Relaxed structures from a DFT study of these cases:
- TiCl4 adsorbed on a full inhibitor layer of acetic acid (bound by AcOH → C2H3O2* + ½ H2; 7.6 per nm²) on bare Ru(0001)
- the reaction [C2H3O2]* + TiCl4 → Cl* + [C2H3O2]TiCl3* at a full inhibitor layer of acetic acid (bound by AcOH → C2H3O2* + ½ H2; 7.6 per nm²) on bare Ru(0001)
- the reaction TiCl4 → TiCl3* + Cl* at a full inhibitor layer of acetic acid (bound by AcOH → C2H3O2* + ½ H2; 7.6 per nm²) on bare Ru(0001)
- TiCl4 adsorbed on a full inhibitor layer of acetic acid (bound by AcOH → C2H3O2* + ½ H2; 7.6 per nm²), less one molecule per cell, on bare Ru(0001)
- the reaction [C2H3O2]* + TiCl4 → Cl* + [C2H3O2]TiCl3* at a full inhibitor layer of acetic acid (bound by AcOH → C2H3O2* + ½ H2; 7.6 per nm²), less one molecule per cell, on bare Ru(0001)
- the reaction TiCl4 → TiCl3* + Cl* at a full inhibitor layer of acetic acid (bound by AcOH → C2H3O2* + ½ H2; 7.6 per nm²), less one molecule per cell, on bare Ru(0001)

They can include metastable forms and reference structures, such as a clean host or a free molecule. Learned potentials proposed many of the starting structures, and made any amorphous part.

A slab (C24Cl4H36O24Ru100Ti, net moment 0.5 μB), relaxed in r2SCAN+rVV10 with the first 50 atoms held:
189
Lattice="13.485 0 0 -6.7425 11.6784 0 0 0 30" pbc="T T F"
Ru 0 1.557 6
Ru 2.697 1.557 6
Ru 5.394 1.557 6
Ru 8.091 1.557 6
Ru 10.788 1.557 6
Ru -1.349 3.893 6
Ru 1.348 3.893 6
Ru 4.045 3.893 6
Ru 6.742 3.893 6
Ru 9.439 3.893 6
Ru -2.697 6.229 6
Ru 0 6.229 6
Ru 2.697 6.229 6
Ru 5.394 6.229 6
Ru 8.091 6.229 6
Ru -4.046 8.564 6
Ru -1.349 8.564 6
Ru 1.348 8.564 6
Ru 4.045 8.564 6
Ru 6.742 8.564 6
Ru -5.394 10.9 6
Ru -2.697 10.9 6
Ru 0 10.9 6
Ru 2.697 10.9 6
Ru 5.394 10.9 6
Ru 1.348 0.779 8.126
Ru 4.045 0.779 8.126
Ru 6.742 0.779 8.126
Ru 9.439 0.779 8.126
Ru 12.136 0.779 8.126
Ru 0 3.114 8.126
Ru 2.697 3.114 8.126
Ru 5.394 3.114 8.126
Ru 8.091 3.114 8.126
Ru 10.788 3.114 8.126
Ru -1.349 5.45 8.126
Ru 1.348 5.45 8.126
Ru 4.045 5.45 8.126
Ru 6.742 5.45 8.126
Ru 9.439 5.45 8.126
Ru -2.697 7.786 8.126
Ru 0 7.786 8.126
Ru 2.697 7.786 8.126
Ru 5.394 7.786 8.126
Ru 8.091 7.786 8.126
Ru -4.046 10.121 8.126
Ru -1.349 10.121 8.126
Ru 1.348 10.121 8.126
Ru 4.045 10.121 8.126
Ru 6.742 10.121 8.126
Ru -0.001 1.561 10.246
Ru 2.711 1.558 10.249
Ru 1.351 3.89 10.249
Ru 4.057 3.891 10.246
Ru -2.7 6.224 10.237
Ru -0.005 6.226 10.247
Ru 2.691 6.22 10.236
Ru 8.086 6.227 10.248
Ru -4.045 8.557 10.24
Ru -1.347 8.565 10.25
Ru 1.346 8.563 10.242
Ru -5.394 10.896 10.242
Ru 5.384 10.905 10.236
Ru 5.41 1.553 10.263
Ru 8.096 1.556 10.288
Ru 10.781 1.561 10.27
Ru -1.351 3.884 10.258
Ru 6.754 3.889 10.265
Ru 9.441 3.881 10.268
Ru 5.388 6.237 10.253
Ru 4.048 8.568 10.25
Ru 6.746 8.566 10.252
Ru -2.699 10.898 10.255
Ru -0.01 10.902 10.258
Ru 2.695 10.913 10.263
Ru 6.774 0.741 12.324
Ru 1.404 0.766 12.271
Ru 4.087 0.791 12.294
Ru 12.16 0.752 12.285
Ru 0.041 3.099 12.295
Ru 2.692 3.135 12.286
Ru 5.404 3.082 12.293
Ru 8.107 3.142 12.333
Ru 10.825 3.121 12.32
Ru -1.37 5.429 12.278
Ru 1.331 5.47 12.286
Ru 4.042 5.451 12.268
Ru 6.681 5.457 12.301
Ru 9.413 5.454 12.28
Ru -2.698 7.781 12.27
Ru 0.014 7.759 12.285
Ru 2.715 7.782 12.268
Ru 5.428 7.818 12.297
Ru 8.08 7.792 12.281
Ru -4.081 10.127 12.283
Ru -1.39 10.083 12.307
Ru 1.316 10.12 12.269
Ru 4.002 10.097 12.293
Ru 6.697 10.172 12.273
Ru 9.471 0.796 12.36
O 1.726 0.68 14.325
O 0.288 3.035 14.35
O 2.524 3.193 14.344
O -1.455 5.276 14.321
O 4.11 5.448 14.298
O 9.214 5.423 14.319
O 1.257 5.658 14.34
O 0.116 7.587 14.342
O 2.861 7.84 14.322
O -2.679 7.873 14.296
O 7.937 7.885 14.329
O 3.738 9.884 14.333
O 1.146 10.144 14.304
Cl 5.993 11.308 14.32
O 6.903 0.466 14.414
O 4.286 0.915 14.363
O 5.365 2.874 14.351
O 11.024 3.272 14.393
O 8.155 3.451 14.396
O 6.342 5.438 14.383
O 5.702 8.02 14.378
O -1.583 9.828 14.379
O -4.254 10.266 14.352
O 9.774 0.802 14.55
C 4.857 1.879 14.936
C 1.411 3.077 14.926
C -1.921 4.279 14.934
C 8.568 4.521 14.924
C 5.199 5.402 14.923
C 0.738 6.652 14.917
C 6.844 8.059 14.925
C 3.352 8.844 14.912
C -2.178 8.85 14.915
C 0.579 11.074 14.936
C -4.633 11.324 14.927
C 9.838 0.965 15.756
H 7.958 1.944 15.981
C 4.955 1.858 16.433
C 1.415 3.012 16.423
C -1.814 4.321 16.424
C 8.314 4.806 16.379
C 5.089 5.312 16.416
H 7.957 5.831 16.448
C 0.85 6.721 16.411
C 6.916 8.42 16.375
C -2.303 8.79 16.408
C 3.49 8.787 16.401
H 6.842 9.508 16.432
C 0.45 10.838 16.409
C -4.688 11.341 16.422
O 10.835 0.469 16.489
H 0.028 9.846 16.545
C 8.842 1.727 16.566
H 1.084 0.038 16.74
H 5.96 2.153 16.734
H -0.764 4.243 16.695
H 5.506 4.365 16.746
H 4.042 5.365 16.705
H 1.778 6.256 16.736
H 0.821 7.756 16.742
H 3.69 7.766 16.719
H -3.258 8.332 16.658
H 4.297 9.446 16.711
H 2.811 0.346 16.803
H 4.731 0.87 16.821
H 0.516 2.52 16.789
H 2.291 2.476 16.773
H 1.46 4.027 16.821
H 7.586 4.124 16.801
H -2.183 5.28 16.79
H -1.512 8.148 16.8
H 7.867 8.117 16.806
H -4.519 10.354 16.837
H 4.257 2.581 16.854
H 9.321 2.658 16.859
H 11.147 3.498 16.895
H 5.656 6.101 16.903
H 0.012 6.192 16.864
H 6.084 8.024 16.947
H 2.569 9.116 16.88
H -2.217 9.776 16.858
H 1.434 10.833 16.873
H -0.167 11.58 16.901
H 9.237 4.745 16.952
H 8.608 1.193 17.488
Ti 11.14 0.248 18.325
Cl 6.232 10.771 18.83
Cl 11.329 2.268 19.245
Cl 2.684 10.879 19.302

A slab (C24Cl4H36O24Ru100Ti), relaxed in r2SCAN+rVV10 with the first 50 atoms held:
189
Lattice="13.485 0 0 -6.7425 11.6784 0 0 0 30" pbc="T T F"
Ru 0 1.557 6
Ru 2.697 1.557 6
Ru 5.394 1.557 6
Ru 8.091 1.557 6
Ru 10.788 1.557 6
Ru -1.349 3.893 6
Ru 1.348 3.893 6
Ru 4.045 3.893 6
Ru 6.742 3.893 6
Ru 9.439 3.893 6
Ru -2.697 6.229 6
Ru 0 6.229 6
Ru 2.697 6.229 6
Ru 5.394 6.229 6
Ru 8.091 6.229 6
Ru -4.046 8.564 6
Ru -1.349 8.564 6
Ru 1.348 8.564 6
Ru 4.045 8.564 6
Ru 6.742 8.564 6
Ru -5.394 10.9 6
Ru -2.697 10.9 6
Ru 0 10.9 6
Ru 2.697 10.9 6
Ru 5.394 10.9 6
Ru 1.348 0.779 8.126
Ru 4.045 0.779 8.126
Ru 6.742 0.779 8.126
Ru 9.439 0.779 8.126
Ru 12.136 0.779 8.126
Ru 0 3.114 8.126
Ru 2.697 3.114 8.126
Ru 5.394 3.114 8.126
Ru 8.091 3.114 8.126
Ru 10.788 3.114 8.126
Ru -1.349 5.45 8.126
Ru 1.348 5.45 8.126
Ru 4.045 5.45 8.126
Ru 6.742 5.45 8.126
Ru 9.439 5.45 8.126
Ru -2.697 7.786 8.126
Ru 0 7.786 8.126
Ru 2.697 7.786 8.126
Ru 5.394 7.786 8.126
Ru 8.091 7.786 8.126
Ru -4.046 10.121 8.126
Ru -1.349 10.121 8.126
Ru 1.348 10.121 8.126
Ru 4.045 10.121 8.126
Ru 6.742 10.121 8.126
Ru 0.003 1.564 10.247
Ru -2.702 6.227 10.249
Ru 2.689 6.224 10.249
Ru 5.383 6.223 10.248
Ru -4.04 8.555 10.248
Ru 4.041 8.565 10.246
Ru 6.747 8.561 10.225
Ru -5.395 10.904 10.245
Ru 5.394 10.911 10.245
Ru 2.702 1.555 10.256
Ru 5.398 1.553 10.262
Ru 8.089 1.555 10.258
Ru 10.79 1.561 10.262
Ru -1.348 3.893 10.258
Ru 1.35 3.898 10.255
Ru 4.051 3.89 10.251
Ru 6.747 3.89 10.257
Ru 9.44 3.889 10.268
Ru -0.002 6.23 10.254
Ru 8.093 6.221 10.255
Ru -1.35 8.565 10.259
Ru 1.351 8.566 10.253
Ru -2.694 10.898 10.256
Ru -0.004 10.898 10.262
Ru 2.695 10.904 10.257
Ru 5.428 7.803 12.248
Ru 1.35 0.745 12.283
Ru 6.771 0.75 12.304
Ru 4.066 0.786 12.305
Ru 9.482 0.794 12.309
Ru 12.137 0.779 12.29
Ru 0.037 3.111 12.296
Ru 2.677 3.122 12.29
Ru 5.391 3.082 12.299
Ru 8.1 3.123 12.305
Ru 10.82 3.142 12.312
Ru -1.37 5.446 12.284
Ru 4.044 5.447 12.285
Ru 9.398 5.448 12.312
Ru 1.338 5.481 12.302
Ru 6.688 5.455 12.297
Ru -2.701 7.789 12.295
Ru 0.024 7.773 12.291
Ru 2.734 7.806 12.289
Ru 8.068 7.794 12.27
Ru -4.071 10.135 12.28
Ru -1.375 10.09 12.312
Ru 1.336 10.135 12.299
Ru 4.047 10.106 12.282
Ru 6.732 10.084 12.255
Cl 6.756 8.531 14.237
O 1.315 0.488 14.335
O 12 0.744 14.336
O 5.309 2.876 14.348
O 2.494 3.123 14.35
O 8.154 3.309 14.346
O -1.447 5.334 14.331
O 4.16 5.49 14.331
O 0.169 7.636 14.342
O -2.67 7.938 14.34
O -4.264 10.257 14.344
O 6.922 0.558 14.357
O 9.756 0.842 14.369
O 4.18 0.935 14.373
O 0.258 3.069 14.355
O 11.017 3.343 14.4
O 9.135 5.334 14.374
O 6.397 5.514 14.375
O 1.299 5.699 14.366
O 2.987 7.955 14.36
O -1.529 9.874 14.373
O 4.057 9.917 14.353
O 1.259 10.274 14.366
C 10.888 0.811 14.93
C 4.76 1.904 14.938
C 1.378 3.038 14.933
C -1.911 4.336 14.944
C 8.564 4.349 14.933
C 5.265 5.514 14.937
C 0.779 6.701 14.929
C -2.135 8.916 14.932
C 3.579 8.906 14.937
C -4.931 11.162 14.917
C 0.712 11.254 14.942
C 10.922 0.837 16.428
C 4.817 1.922 16.436
C 1.398 2.888 16.424
C -1.784 4.387 16.438
C 8.392 4.382 16.421
C 5.221 5.586 16.434
C 0.874 6.81 16.422
C 3.78 8.823 16.422
C -2.218 8.93 16.43
C -5.189 11.007 16.382
C 0.673 11.261 16.44
H -5.295 9.95 16.619
H 5.858 2.029 16.744
H 2.111 2.113 16.699
H 7.492 3.831 16.683
H -0.735 4.529 16.687
H 1.136 7.834 16.684
H 4.82 9.053 16.66
H -6.088 11.554 16.662
H 7.881 0.497 16.809
H 11.879 1.22 16.776
H 10.099 1.438 16.813
H 0.415 2.623 16.802
H 4.265 2.787 16.803
H 5.639 4.671 16.85
H -2.338 5.253 16.805
H 8.34 5.407 16.785
H 4.192 5.69 16.768
H 1.616 6.119 16.816
H 5.834 6.417 16.787
H 3.525 7.835 16.792
H -2.935 8.182 16.765
H -1.231 8.711 16.843
H -2.513 9.921 16.775
H 1.18 10.39 16.847
H -0.368 11.256 16.763
H 4.068 11.496 16.8
H 4.398 1.013 16.86
H 11.339 3.478 16.908
H 1.731 3.823 16.879
H 9.234 3.871 16.887
H -0.1 6.591 16.86
H 3.15 9.563 16.917
H -4.343 11.409 16.946
O 7.613 7.731 17.947
C 8.24 8.265 18.823
H -3.846 6.687 19.153
O 7.917 9.507 19.249
H -3.209 8.334 19.44
Cl 0.117 0.965 19.478
C -4.073 7.675 19.546
Cl -3.115 11.618 19.555
Ti -5.197 11.063 20.093
H -4.3 7.612 20.613
Cl -5.287 10.697 22.261

A slab (C24Cl4H36O24Ru100Ti, net moment 0.4 μB), relaxed in r2SCAN+rVV10 with the first 50 atoms held:
189
Lattice="13.485 0 0 -6.7425 11.6784 0 0 0 30" pbc="T T F"
Ru 0 1.557 6
Ru 2.697 1.557 6
Ru 5.394 1.557 6
Ru 8.091 1.557 6
Ru 10.788 1.557 6
Ru -1.349 3.893 6
Ru 1.348 3.893 6
Ru 4.045 3.893 6
Ru 6.742 3.893 6
Ru 9.439 3.893 6
Ru -2.697 6.229 6
Ru 0 6.229 6
Ru 2.697 6.229 6
Ru 5.394 6.229 6
Ru 8.091 6.229 6
Ru -4.046 8.564 6
Ru -1.349 8.564 6
Ru 1.348 8.564 6
Ru 4.045 8.564 6
Ru 6.742 8.564 6
Ru -5.394 10.9 6
Ru -2.697 10.9 6
Ru 0 10.9 6
Ru 2.697 10.9 6
Ru 5.394 10.9 6
Ru 1.348 0.779 8.126
Ru 4.045 0.779 8.126
Ru 6.742 0.779 8.126
Ru 9.439 0.779 8.126
Ru 12.136 0.779 8.126
Ru 0 3.114 8.126
Ru 2.697 3.114 8.126
Ru 5.394 3.114 8.126
Ru 8.091 3.114 8.126
Ru 10.788 3.114 8.126
Ru -1.349 5.45 8.126
Ru 1.348 5.45 8.126
Ru 4.045 5.45 8.126
Ru 6.742 5.45 8.126
Ru 9.439 5.45 8.126
Ru -2.697 7.786 8.126
Ru 0 7.786 8.126
Ru 2.697 7.786 8.126
Ru 5.394 7.786 8.126
Ru 8.091 7.786 8.126
Ru -4.046 10.121 8.126
Ru -1.349 10.121 8.126
Ru 1.348 10.121 8.126
Ru 4.045 10.121 8.126
Ru 6.742 10.121 8.126
Ru 0.003 1.564 10.247
Ru -2.702 6.227 10.249
Ru 2.689 6.224 10.249
Ru 5.383 6.223 10.248
Ru -4.04 8.555 10.249
Ru 4.041 8.565 10.246
Ru 6.747 8.561 10.225
Ru -5.395 10.904 10.245
Ru 5.394 10.911 10.245
Ru 2.702 1.555 10.256
Ru 5.398 1.553 10.262
Ru 8.089 1.555 10.258
Ru 10.79 1.561 10.262
Ru -1.348 3.893 10.258
Ru 1.35 3.897 10.255
Ru 4.05 3.89 10.251
Ru 6.747 3.889 10.257
Ru 9.44 3.889 10.269
Ru -0.002 6.23 10.254
Ru 8.093 6.221 10.254
Ru -1.35 8.565 10.259
Ru 1.351 8.566 10.254
Ru -2.694 10.898 10.256
Ru -0.004 10.898 10.263
Ru 2.695 10.904 10.257
Ru 5.428 7.803 12.248
Ru 1.35 0.745 12.282
Ru 6.771 0.75 12.305
Ru 4.066 0.786 12.306
Ru 9.483 0.794 12.31
Ru 12.137 0.779 12.29
Ru 0.037 3.111 12.296
Ru 2.677 3.122 12.291
Ru 5.391 3.082 12.299
Ru 8.1 3.123 12.306
Ru 10.821 3.142 12.313
Ru -1.37 5.446 12.284
Ru 4.044 5.447 12.285
Ru 9.398 5.448 12.312
Ru 1.338 5.481 12.302
Ru 6.688 5.455 12.297
Ru -2.701 7.79 12.295
Ru 0.025 7.773 12.291
Ru 2.734 7.806 12.289
Ru 8.069 7.794 12.27
Ru -4.071 10.135 12.28
Ru -1.375 10.089 12.312
Ru 1.336 10.135 12.3
Ru 4.047 10.106 12.283
Ru 6.732 10.084 12.255
Cl 6.756 8.529 14.235
O 1.316 0.489 14.332
O 11.999 0.746 14.336
O 5.309 2.876 14.346
O 2.493 3.123 14.349
O 8.154 3.31 14.345
O -1.446 5.335 14.329
O 4.161 5.49 14.33
O 0.169 7.636 14.341
O -2.671 7.938 14.339
O -4.265 10.258 14.342
O 6.921 0.557 14.356
O 9.756 0.843 14.367
O 4.18 0.935 14.372
O 0.258 3.07 14.354
O 11.018 3.344 14.399
O 9.136 5.334 14.372
O 6.397 5.51 14.37
O 1.299 5.7 14.365
O 2.988 7.955 14.359
O -1.53 9.873 14.371
O 4.059 9.917 14.352
O 1.259 10.274 14.364
C 10.888 0.812 14.931
C 4.76 1.904 14.938
C 1.378 3.037 14.933
C -1.909 4.337 14.943
C 8.564 4.35 14.933
C 5.266 5.511 14.936
C 0.781 6.702 14.929
C -2.137 8.916 14.933
C 3.582 8.906 14.937
C -4.931 11.163 14.916
C 0.713 11.254 14.942
C 10.919 0.837 16.428
C 4.817 1.923 16.435
C 1.397 2.886 16.424
C -1.778 4.389 16.436
C 8.393 4.385 16.421
C 5.227 5.582 16.432
C 0.879 6.812 16.421
C 3.787 8.82 16.421
C -2.218 8.933 16.43
C -5.19 11.01 16.379
C 0.674 11.26 16.44
H -5.311 9.954 16.616
H 5.858 2.027 16.743
H 2.111 2.113 16.7
H 7.511 3.808 16.687
H -0.729 4.535 16.682
H 1.141 7.837 16.682
H 4.827 9.054 16.658
H -6.079 11.57 16.663
H 7.882 0.496 16.809
H 11.881 1.204 16.78
H 10.105 1.452 16.81
H 0.415 2.62 16.802
H 4.27 2.791 16.802
H 5.658 4.674 16.847
H -2.333 5.253 16.806
H 8.313 5.411 16.778
H 4.199 5.677 16.771
H 1.621 6.121 16.815
H 5.834 6.42 16.78
H 3.536 7.831 16.79
H -2.944 8.196 16.771
H -1.233 8.703 16.84
H -2.499 9.928 16.774
H 1.181 10.389 16.847
H -0.367 11.255 16.764
H 4.046 11.499 16.801
H 4.395 1.017 16.863
H 11.35 3.479 16.909
H 1.729 3.822 16.879
H 9.251 3.903 16.888
H -0.095 6.595 16.862
H 3.155 9.556 16.919
H -4.338 11.397 16.944
O 7.644 7.697 17.782
C 8.152 8.199 18.754
H 9.441 6.562 19.232
O 7.783 9.422 19.172
Cl 0.151 0.949 19.517
Cl -3.128 11.458 19.527
C -4.267 7.562 19.595
H -3.368 8.182 19.562
Ti -5.234 10.949 20.06
H 8.895 7.526 20.637
Cl -5.31 10.439 22.207

A slab (C22Cl4H33O22Ru100Ti), relaxed in r2SCAN+rVV10 with the first 50 atoms held:
182
Lattice="13.485 0 0 -6.7425 11.6784 0 0 0 30" pbc="T T F"
Ru 0 1.557 6
Ru 2.697 1.557 6
Ru 5.394 1.557 6
Ru 8.091 1.557 6
Ru 10.788 1.557 6
Ru -1.349 3.893 6
Ru 1.348 3.893 6
Ru 4.045 3.893 6
Ru 6.742 3.893 6
Ru 9.439 3.893 6
Ru -2.697 6.229 6
Ru 0 6.229 6
Ru 2.697 6.229 6
Ru 5.394 6.229 6
Ru 8.091 6.229 6
Ru -4.046 8.564 6
Ru -1.349 8.564 6
Ru 1.348 8.564 6
Ru 4.045 8.564 6
Ru 6.742 8.564 6
Ru -5.394 10.9 6
Ru -2.697 10.9 6
Ru 0 10.9 6
Ru 2.697 10.9 6
Ru 5.394 10.9 6
Ru 1.348 0.779 8.126
Ru 4.045 0.779 8.126
Ru 6.742 0.779 8.126
Ru 9.439 0.779 8.126
Ru 12.136 0.779 8.126
Ru 0 3.114 8.126
Ru 2.697 3.114 8.126
Ru 5.394 3.114 8.126
Ru 8.091 3.114 8.126
Ru 10.788 3.114 8.126
Ru -1.349 5.45 8.126
Ru 1.348 5.45 8.126
Ru 4.045 5.45 8.126
Ru 6.742 5.45 8.126
Ru 9.439 5.45 8.126
Ru -2.697 7.786 8.126
Ru 0 7.786 8.126
Ru 2.697 7.786 8.126
Ru 5.394 7.786 8.126
Ru 8.091 7.786 8.126
Ru -4.046 10.121 8.126
Ru -1.349 10.121 8.126
Ru 1.348 10.121 8.126
Ru 4.045 10.121 8.126
Ru 6.742 10.121 8.126
Ru 0.004 1.562 10.249
Ru -2.703 6.228 10.249
Ru 2.69 6.225 10.249
Ru 5.388 6.225 10.248
Ru -4.045 8.557 10.248
Ru 4.048 8.565 10.243
Ru 6.746 8.563 10.244
Ru -5.394 10.899 10.245
Ru 5.396 10.908 10.242
Ru 2.702 1.553 10.259
Ru 5.398 1.554 10.261
Ru 8.089 1.556 10.257
Ru 10.791 1.561 10.261
Ru -1.349 3.892 10.258
Ru 1.351 3.897 10.256
Ru 4.052 3.89 10.252
Ru 6.747 3.895 10.261
Ru 9.439 3.889 10.268
Ru -0.002 6.23 10.254
Ru 8.088 6.227 10.254
Ru -1.35 8.565 10.258
Ru 1.352 8.566 10.252
Ru -2.699 10.896 10.26
Ru -0.004 10.898 10.259
Ru 2.7 10.902 10.257
Ru 5.426 7.801 12.245
Ru 1.349 0.737 12.291
Ru 6.772 0.747 12.302
Ru 4.066 0.784 12.307
Ru 9.483 0.789 12.306
Ru 12.138 0.776 12.291
Ru 0.036 3.11 12.296
Ru 2.677 3.12 12.29
Ru 5.393 3.083 12.301
Ru 8.096 3.126 12.305
Ru 10.818 3.142 12.311
Ru -1.372 5.445 12.284
Ru 4.047 5.449 12.284
Ru 1.338 5.482 12.302
Ru 6.689 5.489 12.311
Ru 9.394 5.451 12.306
Ru -2.703 7.79 12.295
Ru 0.024 7.774 12.289
Ru 2.74 7.806 12.287
Ru 8.066 7.796 12.271
Ru -4.096 10.116 12.292
Ru -1.379 10.092 12.309
Ru 1.343 10.134 12.292
Ru 4.074 10.093 12.287
Ru 6.73 10.091 12.251
O 6.926 0.544 14.347
O 11.996 0.742 14.346
O 2.491 3.122 14.348
O 8.135 3.328 14.348
O -1.45 5.328 14.332
O 4.151 5.474 14.337
O 0.167 7.64 14.338
O -2.666 7.937 14.346
O 1.322 0.474 14.36
O 9.753 0.82 14.366
O 4.183 0.932 14.377
O 5.312 2.875 14.353
O 0.254 3.068 14.356
O 11.006 3.34 14.396
O 9.13 5.346 14.371
O 1.294 5.702 14.369
O 6.382 5.66 14.402
O 2.997 7.95 14.365
O 4.186 9.846 14.362
O -1.547 9.885 14.365
O -4.406 10.157 14.365
O 1.28 10.266 14.351
C 10.881 0.799 14.935
C 4.773 1.895 14.942
C 1.376 3.043 14.931
C -1.92 4.331 14.943
C 8.561 4.361 14.933
C 0.774 6.705 14.93
C -2.127 8.916 14.935
C 3.628 8.873 14.946
C -4.978 11.126 14.943
C 0.723 11.241 14.93
C 5.245 5.558 14.951
C 10.895 0.819 16.434
C 4.855 1.897 16.439
C 1.401 2.913 16.425
C -1.802 4.377 16.437
C 8.407 4.381 16.422
C 0.859 6.816 16.423
C 3.769 8.81 16.439
C -2.169 8.936 16.432
C -5.168 11.031 16.429
C 0.68 11.238 16.422
C 5.182 5.566 16.451
H 5.895 2.033 16.738
H 2.133 2.159 16.705
H 7.444 3.954 16.686
H -0.755 4.527 16.693
H 1.121 7.839 16.69
H 4.785 9.085 16.725
H -5.186 9.989 16.74
H -0.361 11.247 16.744
H -6.087 11.539 16.716
H 7.899 0.464 16.801
H 11.851 1.191 16.795
H 10.073 1.425 16.813
H 0.422 2.636 16.806
H 4.279 2.736 16.829
H 5.541 4.607 16.823
H -2.363 5.236 16.809
H 8.506 5.39 16.815
H 4.155 5.704 16.779
H 1.595 6.123 16.824
H 3.523 7.822 16.813
H -2.821 8.151 16.808
H -1.159 8.795 16.819
H -2.514 9.911 16.774
H 1.17 10.358 16.829
H 4.017 11.48 16.803
H 4.475 0.968 16.858
H 11.322 3.465 16.902
H 9.168 3.74 16.868
H 1.715 3.862 16.863
H 5.829 6.343 16.858
H -0.119 6.602 16.855
H 3.09 9.533 16.895
H -4.332 11.524 16.93
Cl 7.828 2.117 19.239
Cl -1.373 11.175 19.518
Cl 2.152 10.382 19.64
Ti 7.354 0.184 20.201
Cl 7.332 0.433 22.374

A slab (C22Cl4H33O22Ru100Ti), relaxed in r2SCAN+rVV10 with the first 50 atoms held:
182
Lattice="13.485 0 0 -6.7425 11.6784 0 0 0 30" pbc="T T F"
Ru 0 1.557 6
Ru 2.697 1.557 6
Ru 5.394 1.557 6
Ru 8.091 1.557 6
Ru 10.788 1.557 6
Ru -1.349 3.893 6
Ru 1.348 3.893 6
Ru 4.045 3.893 6
Ru 6.742 3.893 6
Ru 9.439 3.893 6
Ru -2.697 6.229 6
Ru 0 6.229 6
Ru 2.697 6.229 6
Ru 5.394 6.229 6
Ru 8.091 6.229 6
Ru -4.046 8.564 6
Ru -1.349 8.564 6
Ru 1.348 8.564 6
Ru 4.045 8.564 6
Ru 6.742 8.564 6
Ru -5.394 10.9 6
Ru -2.697 10.9 6
Ru 0 10.9 6
Ru 2.697 10.9 6
Ru 5.394 10.9 6
Ru 1.348 0.779 8.126
Ru 4.045 0.779 8.126
Ru 6.742 0.779 8.126
Ru 9.439 0.779 8.126
Ru 12.136 0.779 8.126
Ru 0 3.114 8.126
Ru 2.697 3.114 8.126
Ru 5.394 3.114 8.126
Ru 8.091 3.114 8.126
Ru 10.788 3.114 8.126
Ru -1.349 5.45 8.126
Ru 1.348 5.45 8.126
Ru 4.045 5.45 8.126
Ru 6.742 5.45 8.126
Ru 9.439 5.45 8.126
Ru -2.697 7.786 8.126
Ru 0 7.786 8.126
Ru 2.697 7.786 8.126
Ru 5.394 7.786 8.126
Ru 8.091 7.786 8.126
Ru -4.046 10.121 8.126
Ru -1.349 10.121 8.126
Ru 1.348 10.121 8.126
Ru 4.045 10.121 8.126
Ru 6.742 10.121 8.126
Ru 2.688 6.225 10.247
Ru 5.387 6.224 10.249
Ru -4.05 8.557 10.242
Ru 4.049 8.568 10.245
Ru 6.741 8.56 10.242
Ru -5.399 10.9 10.249
Ru -2.694 10.9 10.246
Ru 0.008 1.559 10.257
Ru 2.702 1.556 10.255
Ru 5.398 1.552 10.259
Ru 8.088 1.556 10.258
Ru 10.791 1.562 10.261
Ru -1.349 3.89 10.258
Ru 1.35 3.897 10.256
Ru 4.051 3.891 10.251
Ru 6.749 3.894 10.258
Ru 9.44 3.889 10.269
Ru -2.703 6.228 10.25
Ru -0.003 6.232 10.253
Ru 8.092 6.225 10.252
Ru -1.35 8.566 10.255
Ru 1.35 8.567 10.252
Ru -0.002 10.898 10.262
Ru 2.7 10.903 10.259
Ru 5.4 10.903 10.251
Ru 5.413 7.789 12.244
Ru -4.055 10.108 12.24
Ru 1.358 0.728 12.298
Ru 6.77 0.749 12.305
Ru 4.059 0.782 12.304
Ru 9.48 0.793 12.305
Ru 12.133 0.782 12.292
Ru 0.036 3.108 12.3
Ru 2.675 3.121 12.29
Ru 5.391 3.084 12.297
Ru 8.094 3.127 12.305
Ru 10.817 3.143 12.313
Ru -1.373 5.444 12.28
Ru 4.043 5.45 12.28
Ru 1.333 5.487 12.3
Ru 6.689 5.486 12.302
Ru 9.392 5.454 12.309
Ru -2.718 7.797 12.293
Ru 0.016 7.779 12.287
Ru 2.736 7.807 12.286
Ru 8.083 7.791 12.262
Ru -1.384 10.098 12.306
Ru 1.342 10.135 12.297
Ru 4.065 10.097 12.288
Ru 6.767 10.101 12.291
O 11.988 0.762 14.349
O 2.491 3.13 14.346
O 8.126 3.33 14.349
O -1.462 5.342 14.325
O 4.149 5.477 14.33
O 0.128 7.645 14.329
O 1.378 0.395 14.371
O 6.919 0.555 14.356
O 9.744 0.833 14.368
O 4.176 0.938 14.366
O 5.305 2.883 14.352
O 0.255 3.053 14.366
O 11.003 3.351 14.401
O 9.121 5.349 14.379
O 1.272 5.714 14.361
O 6.379 5.701 14.388
O 2.985 7.945 14.364
O -2.772 7.998 14.362
O -1.617 9.925 14.377
O 4.13 9.868 14.354
O 7.045 10.101 14.364
O 1.257 10.269 14.366
C 10.872 0.82 14.936
C 4.752 1.906 14.935
C 1.38 3.047 14.938
C -1.931 4.349 14.945
C 8.549 4.363 14.936
C 5.242 5.589 14.942
C 0.733 6.707 14.924
C 3.596 8.885 14.942
C -5.872 11.07 14.947
C 0.71 11.251 14.942
C -2.204 8.963 14.95
C 10.893 0.856 16.435
C 4.8 1.916 16.433
C 1.418 2.923 16.431
C -1.817 4.415 16.437
C 8.387 4.382 16.426
C 5.177 5.614 16.44
C 0.794 6.812 16.413
C 3.748 8.829 16.434
C -2.252 8.987 16.449
C -5.772 11.009 16.443
C 0.665 11.257 16.439
H 2.055 2.081 16.694
H 7.431 3.934 16.683
H -0.777 4.591 16.702
H 1.172 7.797 16.682
H 4.779 9.066 16.699
H 7.855 0.501 16.812
H 4.374 1.003 16.845
H 11.812 1.324 16.782
H 10.026 1.394 16.813
H 5.837 2.018 16.752
H 0.423 2.767 16.839
H 4.245 2.778 16.805
H 5.522 4.655 16.823
H -2.392 5.268 16.8
H 8.459 5.394 16.818
H 4.153 5.767 16.767
H 1.428 6.04 16.843
H 5.832 6.386 16.843
H -0.213 6.729 16.824
H 3.472 7.856 16.828
H -2.869 8.177 16.83
H -1.237 8.89 16.839
H -2.639 9.949 16.789
H 7.525 9.999 16.799
H -0.377 11.238 16.758
H -4.788 11.351 16.766
H 4.12 11.513 16.815
H 0.228 0.006 16.871
H 11.32 3.504 16.916
H 1.858 3.823 16.866
H 9.165 3.766 16.876
H 3.107 9.584 16.892
H 1.177 10.394 16.856
Cl 3.018 6.226 19.445
Cl 0.648 8.933 19.437
Cl -0.498 5.524 19.656
Ti 1.089 6.931 20.257
Cl 1.203 7.037 22.438
